Relaxed surfaces of ScZr5N4 (C2/m)

Miller indices refer to the conventional cell with roughly a = 14.0 Å, b = 3.3 Å, c = 6.6 Å, beta = 104.0°. A slab's termination, or an adsorbate's site, needn't be the most stable one. Unless it was free, the lattice is the bulk crystal's, which may come from another functional.

A (11-2) slab with H added as an adsorbate (1 H, 16 N, 4 Sc and 20 Zr atoms), relaxed in RPBE with the first 20 atoms held:
41
Lattice="7.179 0 0 3.1016 8.8284 0 0 0 22.1762" pbc="T T F"
N 5.238 8.131 6.234
N 5.036 0.793 6.288
Zr 4.46 6.096 6.32
N 2.355 6.608 6.251
N 7.909 2.267 6.351
Zr 5.831 2.849 6.44
Zr 7.454 7.478 6.364
Sc 7.17 0.009 6.473
Zr 2.816 1.392 6.461
Zr 8.73 4.466 6.524
Zr 5.074 0.766 8.621
N 2.878 1.483 8.647
N 5.824 2.929 8.633
Zr 5.263 8.136 8.613
N 0.019 0.01 8.676
Sc 7.934 2.183 8.733
N 8.676 4.413 8.667
Zr 6.494 5.112 8.726
Zr 2.336 6.647 8.687
Zr 3.629 3.621 8.763
Zr 2.976 1.49 10.948
Zr 5.822 2.996 10.914
Sc 8.706 4.423 10.947
N 0.78 2.189 11.009
N 6.577 5.127 11.028
N 9.425 6.603 11.02
Zr 10.216 8.789 10.987
N 3.634 3.664 11.066
Zr 4.372 5.839 11.06
Zr 7.282 7.298 11.056
Zr 7.896 2.151 13.125
Zr 6.642 5.228 13.2
Sc 9.448 6.598 13.213
Zr 3.657 3.709 13.287
N 1.545 4.327 13.335
Zr 5.073 7.947 13.308
N 7.069 0.019 13.418
Zr 4.944 0.569 13.438
N 4.421 5.806 13.393
N 7.3 7.33 13.44
H 4.324 2.217 14.583

A (11-2) slab with H added as an adsorbate (1 H, 16 N, 4 Sc and 20 Zr atoms), relaxed in RPBE with the first 20 atoms held:
41
Lattice="7.179 0 0 3.1016 8.8284 0 0 0 22.1762" pbc="T T F"
N 5.238 8.131 6.234
N 5.036 0.793 6.288
Zr 4.46 6.096 6.32
N 2.355 6.608 6.251
N 7.909 2.267 6.351
Zr 5.831 2.849 6.44
Zr 7.454 7.478 6.364
Sc 7.17 0.009 6.473
Zr 2.816 1.392 6.461
Zr 8.73 4.466 6.524
Zr 5.074 0.766 8.621
N 2.878 1.483 8.647
N 5.824 2.929 8.633
Zr 5.263 8.136 8.613
N 0.019 0.01 8.676
Sc 7.934 2.183 8.733
N 8.676 4.413 8.667
Zr 6.494 5.112 8.726
Zr 2.336 6.647 8.687
Zr 3.629 3.621 8.763
Zr 2.956 1.496 10.943
Zr 5.831 2.984 10.915
Sc 8.698 4.426 10.943
N 0.783 2.188 11.006
N 3.632 3.68 11.039
N 6.575 5.128 11.028
N 9.429 6.601 11.004
Zr 10.219 8.791 10.992
Zr 4.376 5.846 11.054
Zr 7.289 7.303 11.067
H 2.84 1.555 13.175
Zr 7.884 2.159 13.164
Zr 3.635 3.76 13.229
Zr 6.634 5.208 13.215
Sc 9.45 6.589 13.214
N 1.545 4.335 13.337
Zr 5.083 7.932 13.331
Zr 5.003 0.508 13.362
N 4.416 5.813 13.398
N 10.19 8.808 13.436
N 7.306 7.304 13.453

A (11-2) slab with Cl added as an adsorbate (1 Cl, 16 N, 4 Sc and 20 Zr atoms), relaxed in RPBE with the first 20 atoms held:
41
Lattice="7.179 0 0 3.1016 8.8284 0 0 0 22.1762" pbc="T T F"
N 5.238 8.131 6.234
N 5.036 0.793 6.288
Zr 4.46 6.096 6.32
N 2.355 6.608 6.251
N 7.909 2.267 6.351
Zr 5.831 2.849 6.44
Zr 7.454 7.478 6.364
Sc 7.17 0.009 6.473
Zr 2.816 1.392 6.461
Zr 8.73 4.466 6.524
Zr 5.074 0.766 8.621
N 2.878 1.483 8.647
N 5.824 2.929 8.633
Zr 5.263 8.136 8.613
N 0.019 0.01 8.676
Sc 7.934 2.183 8.733
N 8.676 4.413 8.667
Zr 6.494 5.112 8.726
Zr 2.336 6.647 8.687
Zr 3.629 3.621 8.763
Zr 2.953 1.508 10.932
Zr 5.818 2.975 10.919
Sc 8.702 4.424 10.939
N 0.77 2.181 11.029
N 6.577 5.12 11.026
Zr 4.384 5.836 11.048
N 9.429 6.602 11.001
Zr 10.254 8.769 10.996
N 3.63 3.677 11.056
Zr 7.277 7.317 11.073
Zr 0.802 2.126 13.176
Zr 6.652 5.2 13.196
Sc 9.459 6.578 13.197
Zr 3.618 3.743 13.252
N 1.544 4.357 13.315
Zr 5.02 0.502 13.402
N 4.413 5.803 13.383
Zr 5.091 7.908 13.389
N 10.187 8.787 13.41
N 7.318 7.29 13.451
Cl 2.863 1.484 15.002

A (11-2) slab with Cl added as an adsorbate (1 Cl, 16 N, 4 Sc and 20 Zr atoms), relaxed in RPBE with the first 20 atoms held:
41
Lattice="7.179 0 0 3.1016 8.8284 0 0 0 22.1762" pbc="T T F"
N 5.238 8.131 6.234
N 5.036 0.793 6.288
Zr 4.46 6.096 6.32
N 2.355 6.608 6.251
N 7.909 2.267 6.351
Zr 5.831 2.849 6.44
Zr 7.454 7.478 6.364
Sc 7.17 0.009 6.473
Zr 2.816 1.392 6.461
Zr 8.73 4.466 6.524
Zr 5.074 0.766 8.621
N 2.878 1.483 8.647
N 5.824 2.929 8.633
Zr 5.263 8.136 8.613
N 0.019 0.01 8.676
Sc 7.934 2.183 8.733
N 8.676 4.413 8.667
Zr 6.494 5.112 8.726
Zr 2.336 6.647 8.687
Zr 3.629 3.621 8.763
Zr 5.813 2.995 10.928
Sc 8.706 4.428 10.937
Zr 2.984 1.493 10.971
N 0.779 2.189 11.007
N 6.576 5.122 11.016
Zr 4.375 5.843 11.046
N 9.424 6.603 11.007
Zr 7.284 7.303 11.043
Zr 10.216 8.782 10.978
N 3.63 3.668 11.067
Zr 7.891 2.152 13.1
Zr 6.64 5.236 13.174
Sc 9.455 6.59 13.197
Zr 3.631 3.748 13.294
N 1.546 4.35 13.314
Zr 5.068 7.943 13.273
N 7.067 0 13.399
N 4.414 5.81 13.388
N 7.314 7.329 13.431
Zr 4.966 0.514 13.487
Cl 4.342 2.256 15.406

A (11-2) slab with Cl added as an adsorbate (1 Cl, 16 N, 4 Sc and 20 Zr atoms), relaxed in RPBE with the first 20 atoms held:
41
Lattice="7.179 0 0 3.1016 8.8284 0 0 0 22.1762" pbc="T T F"
N 5.238 8.131 6.234
N 5.036 0.793 6.288
Zr 4.46 6.096 6.32
N 2.355 6.608 6.251
N 7.909 2.267 6.351
Zr 5.831 2.849 6.44
Zr 7.454 7.478 6.364
Sc 7.17 0.009 6.473
Zr 2.816 1.392 6.461
Zr 8.73 4.466 6.524
Zr 5.074 0.766 8.621
N 2.878 1.483 8.647
N 5.824 2.929 8.633
Zr 5.263 8.136 8.613
N 0.019 0.01 8.676
Sc 7.934 2.183 8.733
N 8.676 4.413 8.667
Zr 6.494 5.112 8.726
Zr 2.336 6.647 8.687
Zr 3.629 3.621 8.763
Zr 5.833 3.001 10.898
Sc 8.7 4.418 10.942
Zr 2.991 1.483 10.96
N 0.79 2.176 11.03
N 6.578 5.129 11.042
Zr 4.38 5.848 11.048
N 9.431 6.594 11.001
Zr 10.186 8.799 10.987
N 3.635 3.672 11.05
Zr 7.29 7.296 11.052
Zr 7.84 2.171 13.164
Zr 3.628 3.764 13.24
Zr 6.621 5.189 13.237
Sc 9.452 6.58 13.194
N 1.566 4.336 13.319
Zr 5.078 7.953 13.293
Zr 4.981 0.468 13.407
N 4.406 5.822 13.378
N 7.313 7.279 13.427
N 10.189 8.783 13.4
Cl 5.775 2.954 14.975

A (100) slab with H added as an adsorbate (1 H, 16 N, 4 Sc and 20 Zr atoms), relaxed in RPBE with the first 20 atoms held:
41
Lattice="6.6029 0 0 0 6.6304 0 0 0 26.3125" pbc="T T F"
N 0 3.2 6.217
N 3.301 3.2 6.217
Zr 1.651 1.65 6.365
Zr 4.952 1.65 6.365
Zr 1.651 4.751 6.38
Zr 4.952 4.751 6.38
N 1.651 1.561 8.481
N 4.952 1.561 8.481
N 1.651 4.831 8.524
N 4.952 4.831 8.524
Zr 0 6.512 8.536
Zr 3.301 6.512 8.536
Sc 0 3.205 8.554
Sc 3.301 3.205 8.554
Zr 1.651 1.633 10.726
Zr 4.952 1.633 10.726
N 0 3.193 10.795
N 3.301 3.193 10.795
Zr 1.651 4.742 10.759
Zr 4.952 4.742 10.759
N 1.652 1.499 13.029
N 4.951 1.499 13.029
Zr 0 6.584 13.05
Zr 3.301 6.585 13.046
Zr 0 3.052 13.091
Zr 3.301 3.055 13.086
Sc 1.636 1.487 15.272
Sc 4.966 1.487 15.272
N 0 3.134 15.347
N 3.301 3.127 15.324
Zr 1.648 4.812 15.293
Zr 4.955 4.812 15.293
N 0 6.49 15.306
N 3.301 6.496 15.283
Zr 3.301 3.029 17.427
Zr 3.301 6.58 17.413
Zr 0 3.11 17.509
Zr 0 6.51 17.496
N 1.639 1.492 17.605
N 4.964 1.492 17.605
H 0 4.816 18.722

A (100) slab with H added as an adsorbate (1 H, 16 N, 4 Sc and 20 Zr atoms), relaxed in RPBE with the first 20 atoms held:
41
Lattice="6.6029 0 0 0 6.6304 0 0 0 26.3125" pbc="T T F"
N 0 3.2 6.217
N 3.301 3.2 6.217
Zr 1.651 1.65 6.365
Zr 4.952 1.65 6.365
Zr 1.651 4.751 6.38
Zr 4.952 4.751 6.38
N 1.651 1.561 8.481
N 4.952 1.561 8.481
N 1.651 4.831 8.524
N 4.952 4.831 8.524
Zr 0 6.512 8.536
Zr 3.301 6.512 8.536
Sc 0 3.205 8.554
Sc 3.301 3.205 8.554
Zr 1.651 1.633 10.726
Zr 4.952 1.633 10.726
N 0 3.193 10.795
N 3.301 3.193 10.795
Zr 1.651 4.742 10.759
Zr 4.952 4.742 10.759
N 1.651 1.5 13.019
N 4.952 1.503 13.028
Zr 3.302 6.583 13.044
Zr 6.602 6.583 13.044
Zr 0 3.058 13.085
Zr 3.301 3.058 13.085
Zr 1.651 4.812 15.243
Sc 1.651 1.489 15.262
Sc 4.952 1.488 15.266
N 3.303 3.139 15.332
N 6.601 3.139 15.332
Zr 4.952 4.812 15.274
N 3.303 6.485 15.287
N 6.601 6.485 15.287
H 1.651 4.813 17.399
Zr 0.004 6.58 17.443
Zr 3.298 6.58 17.443
Zr 0.004 3.033 17.46
Zr 3.298 3.033 17.46
N 1.651 1.489 17.622
N 4.952 1.491 17.617

A (100) slab with Cl added as an adsorbate (1 Cl, 16 N, 4 Sc and 20 Zr atoms), relaxed in RPBE with the first 20 atoms held:
41
Lattice="6.6029 0 0 0 6.6304 0 0 0 26.3125" pbc="T T F"
N 0 3.2 6.217
N 3.301 3.2 6.217
Zr 1.651 1.65 6.365
Zr 4.952 1.65 6.365
Zr 1.651 4.751 6.38
Zr 4.952 4.751 6.38
N 1.651 1.561 8.481
N 4.952 1.561 8.481
N 1.651 4.831 8.524
N 4.952 4.831 8.524
Zr 0 6.512 8.536
Zr 3.301 6.512 8.536
Sc 0 3.205 8.554
Sc 3.301 3.205 8.554
Zr 1.651 1.633 10.726
Zr 4.952 1.633 10.726
N 0 3.193 10.795
N 3.301 3.193 10.795
Zr 1.651 4.742 10.759
Zr 4.952 4.742 10.759
N 1.651 1.503 13.037
N 4.952 1.499 13.022
Zr 0.005 6.585 13.042
Zr 3.297 6.585 13.042
Zr 0.004 3.053 13.088
Zr 3.297 3.053 13.088
Sc 1.651 1.488 15.27
Sc 4.952 1.487 15.269
N 3.303 3.129 15.342
N 6.601 3.129 15.342
Zr 1.651 4.813 15.325
Zr 4.952 4.813 15.261
N 0 6.493 15.302
N 3.302 6.493 15.302
Zr 3.326 3.057 17.475
Zr 6.579 3.057 17.475
Zr 3.325 6.556 17.462
Zr 6.58 6.556 17.462
N 1.651 1.494 17.582
N 4.952 1.492 17.588
Cl 4.952 4.811 19.21

A (100) slab with Cl added as an adsorbate (1 Cl, 16 N, 4 Sc and 20 Zr atoms), relaxed in RPBE with the first 20 atoms held:
41
Lattice="6.6029 0 0 0 6.6304 0 0 0 26.3125" pbc="T T F"
N 0 3.2 6.217
N 3.301 3.2 6.217
Zr 1.651 1.65 6.365
Zr 4.952 1.65 6.365
Zr 1.651 4.751 6.38
Zr 4.952 4.751 6.38
N 1.651 1.561 8.481
N 4.952 1.561 8.481
N 1.651 4.831 8.524
N 4.952 4.831 8.524
Zr 0 6.512 8.536
Zr 3.301 6.512 8.536
Sc 0 3.205 8.554
Sc 3.301 3.205 8.554
Zr 1.651 1.633 10.726
Zr 4.952 1.633 10.726
N 0 3.193 10.795
N 3.301 3.193 10.795
Zr 1.651 4.742 10.759
Zr 4.952 4.742 10.759
N 1.652 1.499 13.029
N 4.951 1.499 13.029
Zr 0 3.054 13.095
Zr 3.301 3.056 13.089
Zr 0 6.583 13.056
Zr 3.301 6.581 13.051
Sc 1.63 1.487 15.27
Sc 4.973 1.487 15.27
N 3.301 3.126 15.329
Zr 1.639 4.811 15.331
Zr 4.964 4.811 15.331
N 0 6.493 15.313
N 3.301 6.496 15.29
N 0 3.129 15.352
Zr 3.301 3.025 17.42
Zr 3.301 6.587 17.404
Zr 0 3.078 17.525
Zr 0 6.54 17.514
N 1.64 1.493 17.597
N 4.963 1.493 17.597
Cl 0 4.823 19.573

A (11-2) slab with CO added as an adsorbate (1 C, 16 N, 1 O, 4 Sc and 20 Zr atoms), relaxed in RPBE with the first 20 atoms held:
42
Lattice="7.179 0 0 3.1016 8.8284 0 0 0 22.1762" pbc="T T F"
N 5.238 8.131 6.234
N 5.036 0.793 6.288
Zr 4.46 6.096 6.32
N 2.355 6.608 6.251
N 7.909 2.267 6.351
Zr 5.831 2.849 6.44
Zr 7.454 7.478 6.364
Sc 7.17 0.009 6.473
Zr 2.816 1.392 6.461
Zr 8.73 4.466 6.524
Zr 5.074 0.766 8.621
N 2.878 1.483 8.647
N 5.824 2.929 8.633
Zr 5.263 8.136 8.613
N 0.019 0.01 8.676
Sc 7.934 2.183 8.733
N 8.676 4.413 8.667
Zr 6.494 5.112 8.726
Zr 2.336 6.647 8.687
Zr 3.629 3.621 8.763
Zr 5.827 2.998 10.909
Sc 8.694 4.431 10.943
Zr 2.939 1.497 11.013
N 7.948 2.204 11.012
N 6.573 5.116 11.039
Zr 4.379 5.832 11.043
N 9.433 6.603 11.022
Zr 7.291 7.28 11.007
Zr 10.243 8.772 10.97
N 3.625 3.67 11.062
Zr 7.91 2.124 13.163
Zr 6.613 5.253 13.207
Sc 9.49 6.58 13.207
Zr 5.115 8.046 13.242
Zr 3.586 3.662 13.273
N 8.704 4.381 13.296
N 10.173 8.819 13.35
Zr 4.949 0.525 13.439
N 4.427 5.784 13.382
N 7.346 7.291 13.4
C 2.797 1.407 13.529
O 3.761 1.927 14.565

A (100) slab with CO added as an adsorbate (1 C, 16 N, 1 O, 4 Sc and 20 Zr atoms), relaxed in RPBE with the first 20 atoms held:
42
Lattice="6.6029 0 0 0 6.6304 0 0 0 26.3125" pbc="T T F"
N 0 3.2 6.217
N 3.301 3.2 6.217
Zr 1.651 1.65 6.365
Zr 4.952 1.65 6.365
Zr 1.651 4.751 6.38
Zr 4.952 4.751 6.38
N 1.651 1.561 8.481
N 4.952 1.561 8.481
N 1.651 4.831 8.524
N 4.952 4.831 8.524
Zr 0 6.512 8.536
Zr 3.301 6.512 8.536
Sc 0 3.205 8.554
Sc 3.301 3.205 8.554
Zr 1.651 1.633 10.726
Zr 4.952 1.633 10.726
N 0 3.193 10.795
N 3.301 3.193 10.795
Zr 1.651 4.742 10.759
Zr 4.952 4.742 10.759
N 1.651 1.498 13.044
N 4.954 1.497 13.027
Zr 0.005 6.583 13.048
Zr 3.299 6.581 13.048
Zr 0.003 3.051 13.092
Zr 3.3 3.055 13.088
Sc 1.639 1.485 15.298
Sc 4.964 1.486 15.26
N 3.312 3.131 15.338
N 6.6 3.125 15.349
Zr 1.64 4.811 15.329
N 3.314 6.488 15.299
N 6.598 6.493 15.31
Zr 4.98 4.81 15.356
Zr 3.316 6.542 17.436
Zr 3.319 3.071 17.451
Zr 6.549 3.107 17.535
Zr 6.55 6.508 17.525
N 4.947 1.491 17.55
N 1.609 1.493 17.664
C 4.841 4.808 17.814
O 6.031 4.816 18.767

A (100) slab (8 N, 2 Sc and 10 Zr atoms), relaxed in r2SCAN:
20
Lattice="3.2778 0 0 0 6.5908 0 0 0 26.2241" pbc="T T F"
N 0 3.18 7.495
Zr 1.639 1.635 7.613
Zr 1.639 4.729 7.63
N 1.639 1.559 9.718
Sc 0 3.187 9.791
N 1.639 4.795 9.762
Zr 0 6.472 9.772
Zr 1.639 1.62 11.943
N 0 3.17 12.005
Zr 1.639 4.715 11.986
N 1.639 1.495 14.219
Zr 0 6.54 14.238
Zr 0 3.044 14.281
Sc 1.639 1.477 16.433
N 0 3.105 16.506
Zr 1.639 4.783 16.452
N 0 6.46 16.462
Zr 0 3.029 18.611
Zr 0 6.526 18.595
N 1.639 1.484 18.729

A (112) slab (20 N, 5 Sc and 25 Zr atoms), relaxed in r2SCAN:
50
Lattice="7.1114 0 0 0.068 9.2958 0 0 0 25.332" pbc="T T F"
Zr 4.393 0.244 7.584
N 4.397 2.392 7.59
Zr 4.369 4.512 7.684
N 6.358 0.038 8.249
N 6.312 4.649 8.347
Sc 6.356 2.323 8.493
Zr 6.355 7.032 8.47
Zr 1.291 0.148 9.015
N 1.325 2.336 9.032
Zr 1.254 4.523 9.104
Zr 3.473 2.325 9.643
N 3.495 4.652 9.663
Zr 3.455 6.933 9.677
Zr 5.547 0.014 10.495
N 5.606 2.333 10.534
Sc 5.58 4.617 10.532
N 5.565 6.954 10.473
Zr 0.626 2.355 11.228
N 0.595 4.643 11.184
Zr 0.568 6.897 11.27
Zr 2.791 4.728 11.819
N 2.758 6.96 11.897
Zr 2.689 9.197 12.011
Zr 4.811 2.304 12.666
N 4.866 4.644 12.662
Sc 4.845 6.951 12.666
N 4.824 9.259 12.67
Zr 7.001 4.706 13.321
N 6.932 6.943 13.435
Zr 6.899 9.175 13.513
Zr 1.885 2.253 14.104
Zr 2.011 7.006 14.062
N 1.984 9.26 14.148
N 4.016 2.274 14.798
Zr 4.075 4.593 14.837
Sc 4.111 9.286 14.8
N 4.126 6.949 14.859
Zr 6.149 2.282 15.689
Zr 6.235 6.97 15.655
N 6.195 9.25 15.669
Zr 1.257 0.084 16.228
N 1.185 2.271 16.3
Zr 1.22 4.46 16.317
Sc 3.266 2.284 16.839
Zr 3.335 6.871 16.862
N 3.378 9.254 16.985
N 3.265 4.569 17.083
Zr 5.254 0.096 17.648
N 5.225 2.215 17.742
Zr 5.23 4.363 17.748

A (31-2) slab (20 N, 5 Sc and 25 Zr atoms), relaxed in r2SCAN:
50
Lattice="8.4591 0 0 3.381 7.7864 0 0 0 25.4293" pbc="T T F"
Zr 6.772 4.794 7.608
N 5.579 6.535 7.613
Zr 1.096 0.537 7.704
N 5.264 3.523 8.267
N 11.203 7.371 8.404
Zr 6.54 1.602 8.51
Sc 3.986 5.448 8.519
Zr 3.479 2.512 8.972
N 2.247 4.307 9.076
Zr 9.542 6.179 9.155
N 1.743 1.167 9.691
Zr 6.403 7.027 9.651
Zr 8.987 3.075 9.769
N 7.158 1.919 10.538
Zr 5.915 3.912 10.527
N 4.664 5.874 10.543
Sc 0.032 0.005 10.565
Zr 2.873 4.728 11.247
Zr 5.439 0.697 11.311
N 10.088 6.623 11.253
Zr 2.325 1.637 11.845
N 9.566 3.489 11.961
Zr 8.351 5.38 12.079
N 0.662 0.439 12.687
Sc 7.824 2.346 12.715
N 6.527 4.252 12.742
Zr 5.285 6.239 12.715
Zr 10.678 7.097 13.35
N 6.082 1.202 13.468
Zr 4.864 3.054 13.584
Zr 1.75 3.994 14.118
N 8.941 5.855 14.177
Zr 7.696 7.75 14.182
Zr 1.274 0.779 14.903
N 8.49 2.772 14.892
Sc 7.157 4.686 14.864
N 5.906 6.603 14.886
Zr 6.661 1.616 15.66
N 5.446 3.524 15.738
Zr 4.167 5.45 15.778
Zr 9.487 6.298 16.274
N 4.942 0.384 16.354
Zr 3.71 2.179 16.457
Zr 9.108 3.089 16.92
Sc 6.583 7.029 16.911
N 7.825 5.106 17.026
N 1.925 1.168 17.162
Zr 6.093 4.154 17.725
N 4.99 5.942 17.817
Zr 3.798 7.683 17.821

A (11-3) slab (24 N, 6 Sc and 30 Zr atoms), relaxed in r2SCAN with the first 23 atoms held:
60
Lattice="7.1114 0 0 -3.2663 11.1961 0 0 0 25.5253" pbc="T T F"
Zr 0.721 3.57 10.746
Zr 4.899 2.092 11.14
N -0.1 1.438 11.204
Zr 1.985 0.676 11.435
N 0.917 11.191 11.503
Sc 3.022 10.478 11.656
N -1.985 9.765 11.808
Zr 0.213 9.084 11.876
N 2.298 8.322 12.107
Zr 4.411 7.668 12.172
Zr 1.477 6.19 12.566
N 0.656 4.057 13.024
Zr 5.655 4.711 12.96
N 4.939 2.614 13.323
Zr 2.741 3.295 13.255
Sc -0.068 1.901 13.476
N 2.037 1.188 13.628
Zr 4.235 0.507 13.696
N 3.054 10.941 13.927
Zr -1.945 10.287 13.992
Zr 2.232 8.809 14.386
N 1.411 6.677 14.844
Zr -0.701 7.331 14.779
Zr 0.224 7.855 7.558
N 2.159 7.195 7.676
N -0.6 5.954 7.843
Zr 4.207 6.576 7.864
N 3.66 4.512 8.114
Sc 1.496 5.184 8.214
Zr 5.822 3.901 8.338
N 0.783 3.042 8.416
Zr 2.884 2.534 8.597
Zr -0.025 1.025 9.056
N 2.996 10.099 9.432
Zr 0.941 10.726 9.353
N 0.188 8.609 9.594
Zr -2.054 9.303 9.603
N 4.342 7.193 9.927
Sc 2.259 7.87 9.865
Zr -0.592 6.455 10.115
N 1.521 5.711 10.336
Zr 3.651 5.028 10.418
Zr 3.516 5.928 15.026
N -1.418 5.218 15.126
Sc 0.703 4.536 15.223
Zr 4.975 3.127 15.512
N 2.798 3.782 15.464
Zr 2.089 1.666 15.849
N -0.041 2.343 15.82
Zr 6.244 0.156 16.076
Zr 0.096 9.818 16.602
N 2.168 9.311 16.727
Zr 4.213 8.471 16.828
Sc 1.442 7.105 16.985
N -0.685 7.887 17.066
Zr -1.394 5.807 17.229
N 3.533 6.414 17.303
N 0.719 4.987 17.514
Zr 2.836 4.348 17.56
Zr -0.024 3.049 17.833

A (11-1) slab (16 N, 4 Sc and 20 Zr atoms), relaxed in r2SCAN with the first 17 atoms held:
40
Lattice="7.1114 0 0 2.3342 6.981 0 0 0 26.2398" pbc="T T F"
Zr 7.392 6.963 10.905
N 2.86 0.599 11.202
Sc 0.755 1.286 11.443
N 5.762 1.974 11.685
Zr 3.564 2.591 11.982
N 1.479 3.362 12.182
Zr 6.478 3.953 12.468
Zr 2.3 5.42 12.903
Zr 5.234 6.887 13.337
N 0.787 0.498 13.623
Zr 5.814 1.268 13.823
N 3.616 1.885 14.12
Sc 1.511 2.573 14.362
N 6.518 3.261 14.603
Zr 4.319 3.877 14.901
N 2.234 4.648 15.101
Zr 7.233 5.24 15.386
Zr 3.596 4.55 7.63
N 8.77 5.162 7.838
Zr 6.739 5.781 8.048
N 4.468 6.366 8.234
Sc 0.031 0.048 8.699
N 5.011 0.714 8.748
Zr 2.795 1.284 9.069
N 0.722 2.047 9.311
Zr 5.75 2.631 9.495
Zr 1.559 4.13 9.9
Zr 4.497 5.573 10.434
N 2.365 6.212 10.735
Zr 2.972 6.702 15.788
Zr 3.663 1.209 16.333
N 1.54 1.8 16.624
Zr 6.532 2.599 16.814
N 4.367 3.154 17.04
Sc 2.268 3.924 17.167
N 7.238 4.506 17.597
Zr 5.075 5.171 17.661
N 2.931 5.848 18.061
Zr 7.962 6.39 18.202
Zr 1.433 0.72 18.488

A (001) slab (8 N, 2 Sc and 10 Zr atoms), relaxed in r2SCAN with the first 7 atoms held:
20
Lattice="3.2778 0 0 1.6389 6.9199 0 0 0 26.6091" pbc="T T F"
N 1.639 1.978 11.128
Zr 3.278 6.727 11.554
Zr 3.278 2.434 12.721
Zr 1.639 5.06 13.888
N 1.639 2.89 14.314
Zr 1.639 0.747 14.939
N 3.278 5.408 15.383
Zr 1.639 3.268 7.563
N 1.639 1.307 8.09
Zr 3.278 6.146 8.473
N 3.278 3.756 8.935
Sc 3.278 1.622 9.584
N 1.639 6.37 9.981
Zr 1.639 4.146 10.463
Sc 3.278 3.229 15.899
N 3.278 1.069 16.501
Zr 1.639 5.752 16.858
N 1.639 3.603 17.48
Zr 1.639 1.46 18.042
Zr 3.278 4.012 18.905
